Relaxed point defects in Ba3V2O8 (R-3m)

Each is one defect in a periodic cell, named by the atoms that it adds and removes. Nearby atoms may have rearranged, and its site needn't be the most stable one. Unless it was free, the lattice is the bulk crystal's, which may come from another functional.

Ba in place of one O atom (Ba13O31V8, charge +3, atomic moments summing to 0.9 μB), loosely relaxed in r2SCAN:
52
Lattice="-5.7897 -3.3427 7.1147 0 6.6853 7.1147 -5.7897 3.3427 -7.1147" pbc="T T T"
O -4.305 2.451 -5.185
O -5.818 5.081 -5.182
Ba -5.826 3.324 -3.218
V -8.562 1.742 -1.654
V -3.083 1.775 -1.637
V -5.788 6.481 -1.641
O -8.154 1.96 0.028
O -5.736 6.067 0.049
O -3.424 2.011 0.053
Ba -5.802 3.343 0.156
O -1.558 -0.89 1.923
O -7.288 -0.896 2.184
O -4.367 -0.902 2.175
O -10.216 4.177 2.181
O -1.436 4.17 2.183
O -8.753 6.706 2.178
O -2.895 6.707 2.184
O -5.816 1.743 2.338
O -7.191 4.118 2.333
O -4.463 4.115 2.376
Ba -8.724 1.651 2.584
Ba -2.913 1.658 2.609
Ba -5.813 6.681 2.606
V -5.831 3.319 3.128
Ba -5.817 -0.109 4.379
Ba -8.793 5.05 4.377
Ba -2.834 5.054 4.388
O -8.793 0 4.813
O -2.846 -0.029 4.805
O -10.175 2.441 4.802
O -7.118 2.577 4.784
O -7.244 7.583 4.79
O -4.441 7.644 4.846
O -1.379 2.353 4.851
O -4.437 2.569 4.851
O -5.794 4.907 4.856
O -0.044 4.828 5.096
O -1.633 7.591 5.1
V -5.786 3.349 5.608
O -5.813 0.324 6.964
O -8.412 4.835 6.965
O -3.23 4.817 6.959
Ba -0.042 6.667 7.017
Ba -8.469 1.803 7.075
Ba -3.136 1.76 7.107
Ba -5.843 6.445 7.108
O -5.842 3.31 7.305
V -5.824 0.078 8.658
V -8.636 4.952 8.659
V -3.013 4.95 8.652
Ba -5.822 3.328 9.963
O -4.242 4.24 12.229

Ba in place of one O atom (Ba13O31V8, charge +1, atomic moments summing to 0.9 μB), loosely relaxed in r2SCAN:
52
Lattice="-5.7897 -3.3427 7.1147 0 6.6853 7.1147 -5.7897 3.3427 -7.1147" pbc="T T T"
O -4.297 2.438 -5.189
O -7.282 2.482 -5.115
Ba -5.783 3.351 -3.189
V -8.58 1.739 -1.653
V -3.061 1.738 -1.651
V -5.814 6.513 -1.649
O -3.376 1.993 0.033
O -5.744 6.113 0.035
O -8.374 1.879 0.05
Ba -5.94 3.259 0.284
O -0.041 1.751 1.927
O -7.274 -0.927 2.164
O -4.296 -0.864 2.174
O -4.406 4.144 2.233
O -10.236 4.198 2.168
O -1.431 4.184 2.181
O -8.687 6.742 2.173
O -2.882 6.703 2.184
O -5.83 1.701 2.267
O -7.234 4.137 2.264
Ba -8.637 1.702 2.616
Ba -2.987 1.675 2.621
Ba -5.837 6.609 2.622
V -5.749 3.37 3.256
Ba -5.815 -0.018 4.332
Ba -8.715 5.005 4.333
Ba -2.935 4.992 4.353
O -8.843 -0.05 4.767
O -10.249 2.408 4.767
O -4.519 2.533 4.777
O -5.865 4.849 4.775
O -4.386 7.541 4.847
O -2.797 -0.007 4.856
O -7.273 2.485 4.89
O -1.447 2.451 4.852
O -7.187 7.627 4.875
V -5.93 3.262 5.736
O -5.843 0.341 6.946
O -8.42 4.8 6.946
O -3 4.959 6.96
Ba -8.644 1.7 7.131
Ba -3.189 1.847 7.075
Ba -5.776 6.341 7.072
O -5.553 3.483 7.421
V -5.832 0.089 8.641
V -8.631 4.939 8.641
V -2.933 4.994 8.665
Ba -5.812 3.332 9.985
O -4.233 4.237 12.129
O -5.796 1.512 12.199
O -7.376 4.264 12.199
Ba -5.812 3.334 14.125

V in place of one O atom (Ba12O31V9, charge +1, atomic moments summing to 3.3 μB), loosely relaxed in r2SCAN:
52
Lattice="-5.7897 -3.3427 7.1147 0 6.6853 7.1147 -5.7897 3.3427 -7.1147" pbc="T T T"
O -4.333 2.471 -5.014
O -5.722 5.036 -4.966
O -7.398 2.44 -4.736
V -8.709 1.692 -3.31
Ba -5.761 3.381 -2.739
V -5.802 6.694 -1.685
V -2.968 1.58 -1.554
V -9.196 1.966 -0.972
O -5.651 3.313 -0.118
Ba -3.127 5.16 -0.017
O -5.711 6.639 0.027
Ba -5.866 0.047 0.055
O -2.912 1.241 0.131
O -8.184 1.36 0.249
V -5.786 3.349 1.581
O -10.107 4.117 2.147
O -7.195 4.196 2.097
O -7.304 -0.871 2.209
O -5.795 1.748 2.219
O -4.395 4.173 2.178
O -2.926 6.74 2.195
O -4.31 -0.855 2.332
O -8.695 6.875 2.385
Ba -2.893 1.719 2.707
Ba -5.791 6.687 2.668
Ba -8.653 1.659 2.765
Ba -2.893 5.013 4.282
Ba -5.948 0.086 4.399
Ba -8.704 4.983 4.378
O -10.197 2.545 4.834
O -2.907 -0.044 4.916
O -1.41 2.539 4.858
O -4.387 2.65 4.888
O -5.888 5.05 4.92
O -4.424 7.591 4.927
O -8.675 -0.088 5.14
O -7.159 2.544 5.128
V -5.75 3.45 5.553
O -2.512 4.785 6.83
O -4.988 -0.452 6.869
O -8.605 4.885 6.999
Ba -2.85 1.918 7.103
Ba -0.182 6.526 7.101
O -5.444 3.559 7.24
V -5.597 -0.104 8.531
V -2.982 5.08 8.474
V -8.691 5.009 8.698
O -7.07 0.75 8.754
Ba -5.826 3.324 9.819
O -5.796 1.627 11.97
O -7.384 4.147 12.006
O -4.325 4.23 12.028

V in place of one O atom (Ba12O31V9, charge +3, atomic moments summing to 1.7 μB), loosely relaxed in r2SCAN:
52
Lattice="-5.7897 -3.3427 7.1147 0 6.6853 7.1147 -5.7897 3.3427 -7.1147" pbc="T T T"
O -4.342 2.492 -5.014
O -5.748 5.071 -4.991
O -7.449 2.437 -4.784
Ba -5.678 3.424 -2.733
O -8.418 3.158 -2.033
V -5.826 6.71 -1.719
V -2.957 1.587 -1.563
V -9.294 2.017 -0.878
O -5.707 3.367 -0.119
Ba -3.172 5.166 -0.024
O -5.818 6.693 -0.002
Ba -5.798 0 0.071
O -2.93 1.273 0.122
O -8.215 1.339 0.195
V -5.81 3.341 1.578
O -10.152 4.134 2.134
O -7.231 4.159 2.112
O -7.302 -0.856 2.183
O -5.802 1.725 2.182
O -4.417 4.164 2.181
O -2.924 6.749 2.188
O -8.668 6.852 2.35
O -4.238 -0.898 2.382
Ba -5.717 6.643 2.647
Ba -2.907 1.769 2.662
Ba -8.648 1.65 2.781
V -3.001 -1.568 3.825
Ba -2.932 5.038 4.28
Ba -6.043 0.141 4.379
Ba -8.692 4.89 4.403
O -10.209 2.557 4.822
O -1.431 2.566 4.81
O -4.391 2.574 4.91
O -5.859 5.031 4.912
O -4.411 7.582 4.916
O -9.9 7.45 5.029
O -8.689 -0.078 5.128
O -7.152 2.549 5.171
V -5.722 3.437 5.573
O -5.012 -0.417 6.826
O -2.598 4.888 6.854
O -8.654 4.909 6.996
Ba -2.753 1.908 7.068
Ba -0.176 6.459 7.076
O -5.396 3.605 7.252
V -5.616 -0.084 8.535
V -2.946 4.984 8.507
V -8.7 5.023 8.692
O -7.074 0.756 8.75
Ba -5.892 3.308 9.795
O -5.82 1.637 11.933
O -7.337 4.192 12.016

V in place of one O atom (Ba12O31V9, charge -1, atomic moments summing to 1.5 μB), loosely relaxed in r2SCAN:
52
Lattice="-5.7897 -3.3427 7.1147 0 6.6853 7.1147 -5.7897 3.3427 -7.1147" pbc="T T T"
O -5.753 5.073 -5.056
O -4.331 2.447 -5.047
O -7.378 2.516 -4.884
Ba -5.709 3.411 -2.779
V -2.961 1.621 -1.604
V -5.761 6.684 -1.631
V -9.011 1.761 -1.122
O -5.641 3.343 -0.146
Ba -5.98 0.06 -0.03
O -2.864 1.526 0.1
O -5.765 6.668 0.073
O -8.121 1.481 0.353
V -5.742 3.324 1.556
O -4.445 -0.865 2.052
O -4.344 4.138 2.146
O -10.148 4.168 2.066
O -7.144 4.159 2.117
O -2.898 6.721 2.127
O -7.316 -0.878 2.234
O -5.712 1.727 2.194
O -1.381 4.161 2.211
O -8.603 6.807 2.386
Ba -5.698 6.634 2.64
Ba -2.89 1.609 2.74
Ba -8.669 1.674 2.753
V -8.178 8.211 3.86
Ba -8.675 4.938 4.35
Ba -2.905 4.989 4.315
Ba -5.81 0.009 4.371
O -2.803 -0.1 4.913
O -10.139 2.525 4.935
O -1.359 2.526 4.879
O -4.366 2.558 4.935
O -5.794 4.984 4.932
O -4.421 7.589 4.944
O -8.677 -0.081 4.963
O -7.171 2.551 4.99
O -4.546 -2.347 5.066
V -5.756 3.371 5.545
O -2.635 4.801 6.831
O -5.961 0.14 6.962
O -8.536 4.975 6.969
Ba -8.639 1.635 7.112
Ba -2.812 1.817 7.1
Ba -0.258 6.563 7.107
O -5.675 3.392 7.249
V -3.03 5.043 8.51
V -5.793 0.031 8.652
V -8.672 5.006 8.667
Ba -5.768 3.368 9.883
O -5.719 1.612 12.012
O -7.424 4.087 11.982

V in place of one O atom (Ba12O31V9, charge +2, atomic moments summing to 2.6 μB), loosely relaxed in r2SCAN:
52
Lattice="-5.7897 -3.3427 7.1147 0 6.6853 7.1147 -5.7897 3.3427 -7.1147" pbc="T T T"
O -4.338 2.492 -5.014
O -5.743 5.059 -4.996
O -7.43 2.471 -4.77
Ba -5.726 3.406 -2.744
O -8.459 3.18 -2.069
V -5.81 6.698 -1.723
V -2.971 1.562 -1.548
V -9.281 2.016 -0.888
O -5.667 3.331 -0.114
Ba -3.178 5.179 -0.02
O -5.723 6.647 -0.01
Ba -5.814 0.018 0.089
O -2.97 1.174 0.129
O -8.183 1.38 0.216
V -5.798 3.35 1.583
O -10.145 4.124 2.116
O -7.22 4.181 2.096
O -7.312 -0.849 2.2
O -5.809 1.744 2.208
O -4.41 4.172 2.186
O -2.921 6.75 2.195
O -4.284 -0.873 2.439
O -8.744 6.87 2.35
Ba -5.804 6.694 2.624
Ba -2.906 1.714 2.688
Ba -8.65 1.654 2.78
V -3.02 -1.595 3.79
Ba -2.926 5.035 4.279
Ba -6.025 0.135 4.381
Ba -8.706 4.93 4.373
O -10.202 2.549 4.795
O -1.416 2.544 4.82
O -4.396 2.607 4.909
O -5.879 5.051 4.898
O -4.417 7.578 4.901
O -9.874 7.409 5.046
O -8.689 -0.097 5.176
O -7.151 2.56 5.185
V -5.729 3.465 5.567
O -5.045 -0.422 6.829
O -2.461 4.767 6.815
O -8.624 4.909 7.003
Ba -2.782 1.937 7.094
Ba -0.174 6.454 7.093
O -5.388 3.661 7.244
V -2.98 5.062 8.424
V -5.626 -0.09 8.525
V -8.697 5.019 8.7
O -7.089 0.753 8.754
Ba -5.83 3.336 9.804
O -5.806 1.626 11.929
O -7.349 4.181 12.024

V in place of one Ba atom (Ba11O32V9, charge +3), loosely relaxed in r2SCAN:
52
Lattice="-5.7897 -3.3427 7.1147 0 6.6853 7.1147 -5.7897 3.3427 -7.1147" pbc="T T T"
Ba -5.772 3.341 -2.656
V -8.709 1.657 -1.359
V -2.865 1.658 -1.357
V -5.785 6.715 -1.358
O -10.279 0.747 -1.124
O -1.294 0.749 -1.139
O -5.783 8.53 -1.131
O -5.783 3.347 -0.209
O -8.169 1.97 0.18
O -3.393 1.974 0.186
O -5.775 6.098 0.184
V -5.786 3.343 1.512
O -7.436 -0.802 2.085
O -4.148 -0.812 2.105
O -5.789 1.73 2.126
O -10.201 3.988 2.086
O -1.365 3.996 2.117
O -7.184 4.148 2.127
O -4.391 4.149 2.129
O -8.566 6.841 2.1
O -3.013 6.847 2.114
Ba -8.622 1.707 2.698
Ba -2.947 1.701 2.701
Ba -5.791 6.624 2.698
Ba -5.791 0.105 4.302
Ba -8.597 4.963 4.3
Ba -2.986 4.962 4.3
O -8.537 -0.182 4.941
O -3.053 -0.182 4.946
O -7.19 2.535 4.872
O -4.391 2.536 4.876
O -10.217 2.723 4.938
O -5.79 4.96 4.872
O -7.47 7.481 4.943
O -1.368 2.732 4.96
O -4.11 7.481 4.959
V -5.792 3.344 5.475
O -5.812 0.51 6.856
O -8.263 4.745 6.854
O -3.338 4.765 6.856
Ba -8.67 1.68 7.079
Ba -2.901 1.676 7.076
Ba -5.789 6.672 7.076
O -5.799 3.347 7.191
O -5.797 -1.834 8.371
V -5.792 -0.034 8.433
V -8.717 5.029 8.433
V -2.869 5.031 8.434
O -10.277 5.927 8.382
O -1.311 5.93 8.373
Ba -5.791 3.347 9.61
V -5.79 3.343 14.211

V in place of one Ba atom (Ba11O32V9, charge +2, atomic moments summing to 0.9 μB), loosely relaxed in r2SCAN:
52
Lattice="-5.7897 -3.3427 7.1147 0 6.6853 7.1147 -5.7897 3.3427 -7.1147" pbc="T T T"
Ba -5.725 3.342 -2.65
O -1.338 0.76 -1.409
V -8.717 1.65 -1.37
V -2.868 1.657 -1.409
V -5.79 6.71 -1.396
O -5.798 8.486 -1.346
O -10.273 0.74 -1.218
O -5.775 3.33 -0.182
O -8.2 1.947 0.185
O -3.317 1.916 0.181
O -5.786 6.143 0.179
V -5.781 3.34 1.537
O -7.409 -0.814 2.11
O -4.125 -0.807 2.12
O -10.185 3.995 2.104
O -1.359 4.012 2.137
O -7.179 4.149 2.147
O -4.383 4.147 2.149
O -2.988 6.835 2.128
O -8.528 6.856 2.104
O -5.781 1.728 2.153
Ba -8.635 1.702 2.711
Ba -2.937 1.72 2.721
Ba -5.768 6.611 2.711
Ba -5.811 0.072 4.344
Ba -8.641 4.967 4.334
Ba -2.94 4.987 4.345
O -3.057 -0.177 4.948
O -8.589 -0.144 4.926
O -7.19 2.541 4.904
O -4.396 2.539 4.914
O -10.212 2.678 4.92
O -1.387 2.696 4.942
O -5.794 4.96 4.905
O -7.46 7.486 4.938
O -4.171 7.506 4.938
V -5.795 3.347 5.52
O -5.8 0.546 6.874
O -3.392 4.738 6.871
O -8.265 4.765 6.87
Ba -8.678 1.675 7.085
Ba -2.884 1.666 7.082
Ba -5.79 6.689 7.084
O -5.816 3.355 7.24
O -1.315 5.943 8.261
O -5.779 -1.798 8.393
V -5.784 -0.02 8.448
V -2.872 5.029 8.426
V -8.709 5.031 8.459
O -10.243 5.926 8.457
Ba -5.845 3.34 9.71
V -5.794 3.341 14.202
